Relaxed point defects in La3TaO7 (Cmcm)

Each is one defect in a periodic cell, named by the atoms that it adds and removes. Nearby atoms may have rearranged, and its site needn't be the most stable one. Unless it was free, the lattice is the bulk crystal's, which may come from another functional.

One interstitial N atom (La18NO42Ta6, net moment 1 μB), relaxed in r2SCAN with the lattice free:
67
Lattice="-5.6063 -3.8134 -7.741 5.6208 -3.8485 -7.7339 0.0148 -0.0334 23.2289" pbc="T T T"
O 1.409 -5.181 -8.001
O -1.473 -5.086 -8.032
Ta 0.002 -3.84 -7.736
O -4.156 -3.619 -5.852
La 2.559 -5.431 -5.809
La -2.595 -5.349 -5.822
O -0.011 -4.288 -5.815
O 4.095 -3.687 -5.822
O -1.402 -2.363 -4.136
O 1.372 -2.362 -4.132
Ta -0.007 -3.726 -3.872
La -0.048 -7.263 -3.809
La 5.585 -3.857 -3.826
O -1.411 -5.167 -3.602
O 1.378 -5.176 -3.606
O -4.182 -4.069 -1.861
O -0.012 -3.311 -1.944
La -2.587 -2.33 -1.91
La 2.581 -2.293 -1.925
O 4.111 -4.088 -1.835
O 1.331 -5.236 -0.289
O -1.535 -5.064 -0.281
Ta -0.041 -3.848 -0.002
La -0.04 -0.175 0.024
O 1.366 -2.413 0.256
O -1.37 -2.336 0.257
La 2.446 -5.375 1.897
O -0.019 -4.317 1.928
O 4.075 -3.626 1.939
La -2.561 -5.471 1.979
O -4.154 -3.685 2.017
O -1.437 -2.476 3.626
O 1.372 -2.445 3.621
La 0.008 -7.653 3.883
Ta -0.013 -3.832 3.889
O -1.358 -5.297 4.129
O 1.396 -5.238 4.129
O -4.134 -4.057 5.685
O 4.13 -4.024 5.788
O -0.03 -3.359 5.819
La -2.565 -2.304 5.822
La 2.495 -2.315 5.854
O -1.401 -5.241 7.468
O 1.473 -5.134 7.463
Ta -0.025 -3.893 7.77
La -0.022 -0.254 7.835
O -1.413 -2.444 8.036
O 1.321 -2.398 8.044
O -4.134 -3.665 9.65
O 4.226 -3.688 9.581
La -2.504 -5.395 9.723
La 2.556 -5.367 9.74
O 0.002 -4.439 9.67
N -1.667 -2.952 11.231
O -0.61 -2.122 11.18
O 1.867 -3.169 11.283
Ta 0.109 -4.083 11.665
O -1.296 -5.566 11.887
O 1.313 -5.624 11.907
O -4.131 -4.028 13.54
O 0.047 -3.408 13.491
La 2.589 -2.348 13.513
O 4.151 -4.107 13.559
La -2.61 -2.261 13.618
La 0.039 -0.253 15.486
O -1.342 -2.376 15.706
O 1.378 -2.4 15.702

One interstitial Cu atom (CuLa18O42Ta6, net moment 1 μB), relaxed in r2SCAN with the lattice free:
67
Lattice="-5.6017 -3.8508 -7.7621 5.5838 -3.8177 -7.7658 -0.0075 0.0093 23.2873" pbc="T T T"
Cu 0.34 -5.87 -9.801
O 1.473 -4.983 -8.215
O -1.37 -5.196 -8.042
La 2.503 -5.353 -5.924
O 0.025 -4.302 -5.862
O 4.098 -3.636 -5.857
La -2.534 -5.437 -5.837
O -4.116 -3.691 -5.743
O 1.566 -2.564 -4.169
O -1.263 -2.362 -4.138
La 0.03 -7.497 -3.856
Ta 0.069 -3.82 -3.885
O 1.331 -5.377 -3.683
O -1.417 -5.17 -3.64
O -4.256 -3.861 -1.97
O 0.122 -3.366 -1.966
O 4.035 -4.143 -1.882
La -2.346 -2.321 -1.924
La 2.597 -2.282 -1.921
O 1.241 -5.392 -0.252
O -1.594 -4.966 -0.348
Ta 0.016 -3.841 0.012
O -1.255 -2.256 0.232
O 1.506 -2.532 0.281
O -4.143 -3.607 1.821
La -2.574 -5.363 1.907
La 2.424 -5.406 1.936
O -0.078 -4.33 1.925
O 4.097 -3.717 2.009
O -1.445 -2.431 3.599
O 1.339 -2.44 3.633
La -0.112 -0.331 3.799
La -0.047 -7.573 3.888
Ta -0.063 -3.89 3.885
O -1.46 -5.322 4.134
O 1.301 -5.33 4.129
O -4.152 -4.105 5.835
O 4.066 -3.946 5.773
O -0.051 -3.395 5.833
La -2.595 -2.385 5.841
La 2.536 -2.19 5.803
O -1.396 -5.308 7.549
O 1.374 -5.299 7.53
Ta -0.011 -3.91 7.738
La -0.012 -7.627 7.759
La -0.091 -0.35 7.854
O 1.341 -2.398 7.986
O -1.426 -2.483 8.071
O 0.093 -4.331 9.731
O -4.182 -3.71 9.715
O 4.069 -3.603 9.663
La 2.535 -5.389 9.765
La -2.474 -5.335 9.786
O -1.682 -2.795 11.3
O 1.136 -2.138 11.34
Ta 0.007 -3.709 11.607
O -1.06 -5.458 12.019
O 1.694 -4.737 12.039
O -4.106 -4.044 13.566
O 4.199 -3.993 13.609
O -0.135 -3.184 13.567
La 2.467 -2.399 13.559
La -2.591 -2.248 13.567
Ta -0.042 -3.727 15.537
La 0.02 -0.143 15.545
O -1.417 -2.344 15.802
O 1.334 -2.304 15.79

One interstitial S atom (La18O42STa6), relaxed in r2SCAN with the lattice free:
67
Lattice="-5.6189 -3.9104 -7.7366 5.5979 -3.8111 -7.7705 -0.0713 -0.0271 23.2739" pbc="T T T"
S -1.127 -5.694 -11.013
O 1.251 -5.34 -8.055
O -1.559 -5.138 -7.968
Ta -0.058 -3.891 -7.766
La 2.442 -5.502 -5.878
O 4.12 -3.852 -5.919
La -2.574 -5.484 -5.783
O -0.012 -4.33 -5.811
O -4.128 -3.702 -5.641
O -1.46 -2.54 -4.108
O 1.31 -2.433 -4.026
La -0.046 -7.664 -3.857
Ta -0.04 -3.891 -3.852
O -1.374 -5.38 -3.646
O 1.401 -5.237 -3.601
O -4.129 -4.117 -2.048
O 4.136 -4.144 -1.97
O -0.168 -3.449 -1.897
La -2.626 -2.257 -1.948
La 2.304 -2.505 -1.684
O 1.621 -4.877 -0.323
O -1.183 -5.593 -0.203
Ta -0.099 -3.94 0.06
O -1.77 -2.966 0.323
O 1.019 -2.272 0.355
O 4.049 -3.622 1.744
La 2.599 -5.495 1.922
La -2.529 -5.435 1.925
O -4.221 -3.741 1.926
O 0.039 -4.475 1.971
O -1.411 -2.668 3.613
O 1.405 -2.628 3.646
La -0.053 -0.589 3.757
Ta 0.016 -4.069 3.929
O 1.362 -5.487 4.13
O -1.374 -5.438 4.178
O 4.042 -4.085 5.837
O 0.011 -3.495 5.839
La 2.631 -2.275 5.842
O -4.173 -4.103 5.937
La -2.599 -2.381 5.863
O -1.39 -5.302 7.639
O 1.354 -5.345 7.551
La 0.012 -0.11 7.7
La 0.031 -7.571 7.779
Ta 0.021 -3.894 7.784
O -1.37 -2.503 8.02
O 1.402 -2.43 7.975
La -2.701 -5.66 9.714
O -4.159 -3.797 9.655
La 2.514 -5.434 9.786
O 0.172 -4.241 9.773
O 4.077 -3.679 9.764
O -1.204 -1.984 11.356
O 1.368 -2.04 11.402
O -1.825 -4.271 11.64
Ta 0.135 -3.495 11.582
O 1.785 -4.523 12.013
La -2.54 -2.425 13.534
O -4.163 -4.189 13.639
O -0.084 -3.29 13.579
La 2.551 -2.34 13.576
O 4.162 -4.065 13.716
La -0.109 -0.237 15.555
O 1.369 -2.575 15.779
O -1.407 -2.403 15.799
La 0.014 -0.073 19.435

One interstitial Ni atom (La18NiO42Ta6), relaxed in r2SCAN with the lattice free:
67
Lattice="-5.6043 -3.8388 -7.7471 5.5847 -3.8035 -7.7504 -0.007 -0.0602 23.2759" pbc="T T T"
Ni 0.407 -5.934 -8.755
O 1.774 -4.644 -8.196
O -1.32 -5.156 -8.093
La 2.556 -5.452 -5.898
O 0.097 -4.295 -5.858
La -2.509 -5.424 -5.832
O -4.108 -3.689 -5.764
O 4.101 -3.661 -5.824
O -1.275 -2.38 -4.15
O 1.464 -2.44 -4.122
Ta 0.08 -3.87 -3.88
O 1.362 -5.33 -3.673
O -1.447 -5.099 -3.622
La -2.413 -2.277 -1.971
O 4.018 -4.198 -1.922
O 0.107 -3.391 -1.945
La 2.667 -2.293 -1.915
O -4.262 -3.83 -1.847
O -1.48 -5.12 -0.259
O 1.3 -5.376 -0.229
Ta 0.037 -3.865 -0.004
O -1.272 -2.36 0.215
O 1.51 -2.558 0.288
O -4.112 -3.735 1.931
La -2.524 -5.453 1.991
La 2.465 -5.433 1.971
O -0.027 -4.325 1.959
O 4.092 -3.708 1.988
O -1.344 -2.354 3.602
O 1.387 -2.398 3.666
Ta -0.009 -3.856 3.895
La -0.065 -0.195 3.87
O 1.342 -5.252 4.151
O -1.517 -5.057 4.216
O -4.183 -4.136 5.818
O 4.059 -3.974 5.811
La -2.581 -2.442 5.773
La 2.573 -2.199 5.813
O 0.023 -3.365 5.85
O -1.355 -5.4 7.503
O 1.37 -5.384 7.53
Ta 0.011 -3.989 7.741
La -0.073 -0.504 7.883
O 1.398 -2.546 8.023
O -1.44 -2.626 8.052
La -2.511 -5.443 9.702
La 2.553 -5.445 9.738
O 0.041 -4.38 9.71
O -4.107 -3.718 9.745
O 4.136 -3.684 9.745
O -1.428 -2.486 11.354
O 1.319 -2.342 11.369
Ta 0.003 -3.858 11.644
La 0.026 -0.177 11.635
O -1.295 -5.328 11.899
O 1.563 -5.009 11.97
O 4.248 -4.048 13.521
O -4.069 -4.118 13.604
O -0.073 -3.271 13.563
La 2.512 -2.434 13.585
La -2.55 -2.317 13.578
La -5.585 -3.898 15.51
Ta 0.044 -3.732 15.541
La 0.02 -0.087 15.517
O -1.411 -2.4 15.783
O 1.298 -2.184 15.78
La 0.08 -0.266 19.377

One interstitial Mg atom (La18MgO42Ta6, net moment 2 μB), relaxed in r2SCAN with the lattice free:
67
Lattice="-5.5556 -3.8138 -7.7776 5.6061 -3.8582 -7.7911 -0.0281 0.0151 23.3453" pbc="T T T"
La 0.068 -7.635 -11.69
La -2.556 -5.414 -9.714
La 2.503 -5.243 -9.728
Ta 0.03 -3.977 -7.698
O 1.179 -5.513 -7.503
O -1.678 -4.828 -7.437
O 0.145 -3.321 -5.875
O -4.133 -3.977 -5.833
O 4.084 -4.037 -5.821
O -1.398 -5.194 -4.21
O 1.376 -5.29 -4.109
La -0.082 -7.29 -4.019
Ta 0.028 -3.759 -3.872
O -1.382 -2.305 -3.667
O 1.379 -2.326 -3.666
La -2.539 -5.246 -1.968
O -4.124 -3.54 -1.958
La 2.552 -5.494 -1.928
O -0.031 -4.281 -1.933
O 4.062 -3.738 -1.931
O -1.468 -2.388 -0.267
O 1.321 -2.34 -0.258
Ta -0.046 -3.755 -0.027
La -0.078 -7.299 0.102
O -1.398 -5.227 0.3
O 1.384 -5.21 0.253
O 4.137 -3.938 1.81
O -0.071 -3.292 1.942
La -2.545 -2.284 1.971
La 2.422 -2.293 1.951
O -4.104 -4.047 2.061
O 1.69 -4.91 3.541
O -1.134 -5.412 3.616
Ta 0.06 -3.818 3.877
O 1.216 -2.181 4.124
O -1.571 -2.695 4.228
La -2.24 -5.309 5.8
La 2.605 -5.337 5.816
O 0.179 -4.294 5.805
O 4.061 -3.498 5.793
O -4.305 -3.985 5.856
O -1.401 -2.466 7.532
O 1.376 -2.292 7.552
La 0.052 -0.21 7.733
La 0.042 -7.614 7.788
Ta 0.099 -3.848 7.777
O -1.266 -5.34 8.028
O 1.508 -5.261 8.033
O 4.077 -4.049 9.715
O -4.095 -3.927 9.677
O 0.051 -3.348 9.755
La 2.517 -2.302 9.821
La -2.472 -2.213 9.753
O 1.297 -5.418 11.389
O -1.489 -5.185 11.381
Ta 0.009 -3.981 11.582
O -1.071 -2.246 12.047
O 1.592 -2.782 12.154
O -0.142 -4.331 13.621
O 4.222 -3.652 13.619
O -4.052 -3.58 13.565
Mg 0.311 -2.041 13.612
O 1.597 -2.817 15.078
O -1.027 -2.149 15.15
La -2.443 -2.355 17.415
La 2.52 -2.239 17.406
La -0.042 -0.143 19.466

One interstitial Al atom (AlLa18O42Ta6, net moment 1 μB), relaxed in r2SCAN with the lattice free:
67
Lattice="-5.585 -3.9176 -7.7731 5.585 -3.9177 -7.7731 0 0.0725 23.2842" pbc="T T T"
Al -0.001 -4.648 -8.267
O -1.424 -5.669 -8.156
O 1.421 -5.669 -8.156
La -2.503 -5.513 -5.881
La 2.501 -5.513 -5.881
O -4.107 -3.722 -5.925
O 4.104 -3.722 -5.925
O -0.001 -4.807 -5.739
O -1.356 -2.91 -4.635
O 1.354 -2.91 -4.635
Ta -0.001 -4.262 -3.772
O -1.391 -5.559 -3.565
O 1.388 -5.559 -3.565
O -4.091 -4.146 -2.053
O 4.088 -4.146 -2.054
O -0.001 -3.39 -2.034
La -2.551 -2.358 -2.011
La 2.549 -2.358 -2.011
O -1.381 -5.335 -0.285
O 1.378 -5.335 -0.285
La -0.001 -7.48 -0.029
Ta -0.001 -3.88 -0.01
La -0.001 -0.267 -0.001
O -1.372 -2.405 0.196
O 1.37 -2.405 0.196
La -2.55 -5.429 1.941
La 2.548 -5.429 1.941
O -0.001 -4.342 1.935
O -4.122 -3.722 1.947
O 4.12 -3.722 1.947
O -1.378 -2.383 3.577
O 1.376 -2.383 3.577
Ta -0.001 -3.799 3.841
La -0.001 -0.132 3.823
La -0.001 -7.321 3.941
O -1.394 -5.241 4.187
O 1.392 -5.241 4.187
O -4.135 -4.069 5.842
O 4.132 -4.069 5.842
O -0.001 -3.293 5.809
La -2.496 -2.356 5.831
La 2.493 -2.356 5.831
O -1.438 -5.122 7.46
O 1.436 -5.122 7.46
Ta -0.001 -3.803 7.734
La -0.001 -0.089 7.751
O -1.367 -2.344 8.03
O 1.365 -2.344 8.03
La -2.418 -5.357 9.706
La 2.415 -5.357 9.706
O -0.001 -4.291 9.693
O -4.091 -3.574 9.82
O 4.088 -3.574 9.82
O -1.376 -2.413 11.455
O 1.374 -2.413 11.455
La -0.001 -0.058 11.648
Ta -0.001 -3.832 11.668
O -1.405 -5.264 11.879
O 1.402 -5.264 11.879
O -4.071 -4.035 13.54
O 4.068 -4.035 13.54
O -0.001 -3.496 13.595
La -2.491 -2.238 13.675
La 2.488 -2.238 13.675
O -1.392 -1.975 15.937
O 1.389 -1.975 15.937
Ta -0.001 -2.773 16.917

One interstitial B atom (BLa18O42Ta6, net moment 1 μB), relaxed in r2SCAN with the lattice free:
67
Lattice="-5.5805 -3.9217 -7.7318 5.5977 -3.9262 -7.7419 -0.0213 0.0374 23.1922" pbc="T T T"
La 0.01 -7.64 -11.61
O -1.393 -5.399 -8.021
O 1.407 -5.388 -7.991
La 0.03 -7.518 -7.759
Ta -0.008 -3.944 -7.743
O 4.14 -3.768 -5.921
La -2.528 -5.562 -5.786
La 2.562 -5.501 -5.762
O -0.037 -4.463 -5.802
O -4.094 -3.838 -5.782
O 1.465 -2.667 -4.176
O -1.37 -2.521 -4.125
Ta -0.003 -3.938 -3.885
La 0.005 -7.501 -3.823
O -1.383 -5.403 -3.574
O 1.381 -5.417 -3.561
O 4.126 -4.154 -1.994
O -4.074 -4.051 -2.013
La 2.536 -2.431 -1.968
O -0.003 -3.459 -1.93
La -2.517 -2.315 -1.942
O -1.359 -5.403 -0.264
O 1.489 -5.315 -0.275
Ta 0.01 -4.025 -0.024
La 0.075 -0.448 0.045
O -1.362 -2.557 0.278
O 1.379 -2.52 0.263
La 2.578 -5.519 1.944
O 0.014 -4.469 1.929
La -2.539 -5.45 1.971
O 4.108 -3.689 1.988
O -4.103 -3.627 2.025
O 1.449 -2.679 3.629
O -1.409 -2.669 3.662
La -0.037 -7.622 3.888
Ta 0.028 -3.976 3.863
O -1.376 -5.475 4.116
O 1.364 -5.515 4.076
O -4.171 -4.107 5.739
O 4.016 -4.137 5.759
O 0.093 -3.667 5.838
La 2.527 -2.277 5.8
La -2.494 -2.377 5.864
O 1.456 -5.729 7.405
O -1.927 -4.955 7.362
Ta -0.082 -4.661 7.575
B 0.145 -2.537 8.024
O -1.099 -1.974 8.032
O 1.308 -1.846 7.982
O -0.07 -4.753 9.513
O -4.179 -3.722 9.627
O 4.033 -3.718 9.604
La 2.605 -5.605 9.661
La -2.662 -5.543 9.695
O -1.516 -2.816 11.156
O 1.382 -2.704 11.158
Ta -0.017 -4.017 11.532
O -1.356 -5.537 11.815
O 1.369 -5.479 11.78
O -4.111 -4.2 13.439
O -0.018 -3.508 13.423
La -2.494 -2.425 13.438
La 2.396 -2.358 13.458
O 4.091 -4.045 13.591
La -0.062 -0.157 15.476
O -1.379 -2.418 15.661
O 1.305 -2.444 15.675
